Relaxed crystal structures

KCdP (P4/nmm), relaxed in r2SCAN+rVV10:
{"group": "P4/nmm", "origin": 2, "cell": {"a": 4.443, "c": 7.686}, "sites": [["K", "2c", 0.25, 0.25, 0.3537], ["Cd", "2a", 0.75, 0.25, 0], ["P", "2c", 0.25, 0.25, 0.7962]]}

LiBaP (P4/nmm), relaxed in r2SCAN+rVV10:
{"group": "P4/nmm", "origin": 2, "cell": {"a": 4.537, "c": 7.092}, "sites": [["Ba", "2c", 0.25, 0.25, 0.3184], ["Li", "2a", 0.75, 0.25, 0], ["P", "2c", 0.25, 0.25, 0.7977]]}

LiSrP (P4/nmm), relaxed in r2SCAN+rVV10:
{"group": "P4/nmm", "origin": 2, "cell": {"a": 4.358, "c": 6.799}, "sites": [["Sr", "2c", 0.25, 0.25, 0.3217], ["Li", "2a", 0.75, 0.25, 0], ["P", "2c", 0.25, 0.25, 0.7832]]}

NaBaP (P4/nmm), relaxed in r2SCAN+rVV10:
{"group": "P4/nmm", "origin": 2, "cell": {"a": 4.651, "c": 7.774}, "sites": [["Ba", "2c", 0.25, 0.25, 0.3414], ["Na", "2a", 0.75, 0.25, 0], ["P", "2c", 0.25, 0.25, 0.7607]]}

LiSnP (P4/nmm), relaxed in r2SCAN:
{"group": "P4/nmm", "origin": 2, "cell": {"a": 4.295, "c": 6.263}, "sites": [["Sn", "2c", 0.25, 0.25, 0.3288], ["Li", "2a", 0.75, 0.25, 0], ["P", "2c", 0.25, 0.25, 0.7404]]}

ThPI (P4/nmm), relaxed in r2SCAN+rVV10:
{"group": "P4/nmm", "origin": 2, "cell": {"a": 4.83, "c": 7.773}, "sites": [["Th", "2c", 0.25, 0.25, 0.1798], ["P", "2a", 0.75, 0.25, 0], ["I", "2c", 0.25, 0.25, 0.6149]]}

ThPCl (P4/nmm), relaxed in r2SCAN:
{"group": "P4/nmm", "origin": 2, "cell": {"a": 4.997, "c": 6.883}, "sites": [["Th", "2c", 0.25, 0.25, 0.1845], ["P", "2a", 0.75, 0.25, 0], ["Cl", "2c", 0.25, 0.25, 0.5824]]}

ThPCl (P4/nmm), relaxed in r2SCAN+rVV10:
{"group": "P4/nmm", "origin": 2, "cell": {"a": 4.918, "c": 6.896}, "sites": [["Th", "2c", 0.25, 0.25, 0.1901], ["P", "2a", 0.75, 0.25, 0], ["Cl", "2c", 0.25, 0.25, 0.5903]]}

NaCdP (P4/nmm), relaxed in r2SCAN+rVV10:
{"group": "P4/nmm", "origin": 2, "cell": {"a": 4.297, "c": 7.064}, "sites": [["Na", "2c", 0.25, 0.25, 0.3603], ["Cd", "2a", 0.75, 0.25, 0], ["P", "2c", 0.25, 0.25, 0.7689]]}

LiCaP (P4/nmm), relaxed in r2SCAN+rVV10:
{"group": "P4/nmm", "origin": 2, "cell": {"a": 4.132, "c": 6.686}, "sites": [["Ca", "2c", 0.25, 0.25, 0.3309], ["Li", "2a", 0.75, 0.25, 0], ["P", "2c", 0.25, 0.25, 0.7691]]}

LiRaP (P4/nmm), relaxed in r2SCAN+rVV10:
{"group": "P4/nmm", "origin": 2, "cell": {"a": 4.615, "c": 7.313}, "sites": [["Ra", "2c", 0.25, 0.25, 0.3199], ["Li", "2a", 0.75, 0.25, 0], ["P", "2c", 0.25, 0.25, 0.8049]]}

SrCuP (P4/nmm), relaxed in r2SCAN:
{"group": "P4/nmm", "origin": 2, "cell": {"a": 4.201, "c": 6.893}, "sites": [["Sr", "2c", 0.25, 0.25, 0.3178], ["Cu", "2a", 0.75, 0.25, 0], ["P", "2c", 0.25, 0.25, 0.8009]]}
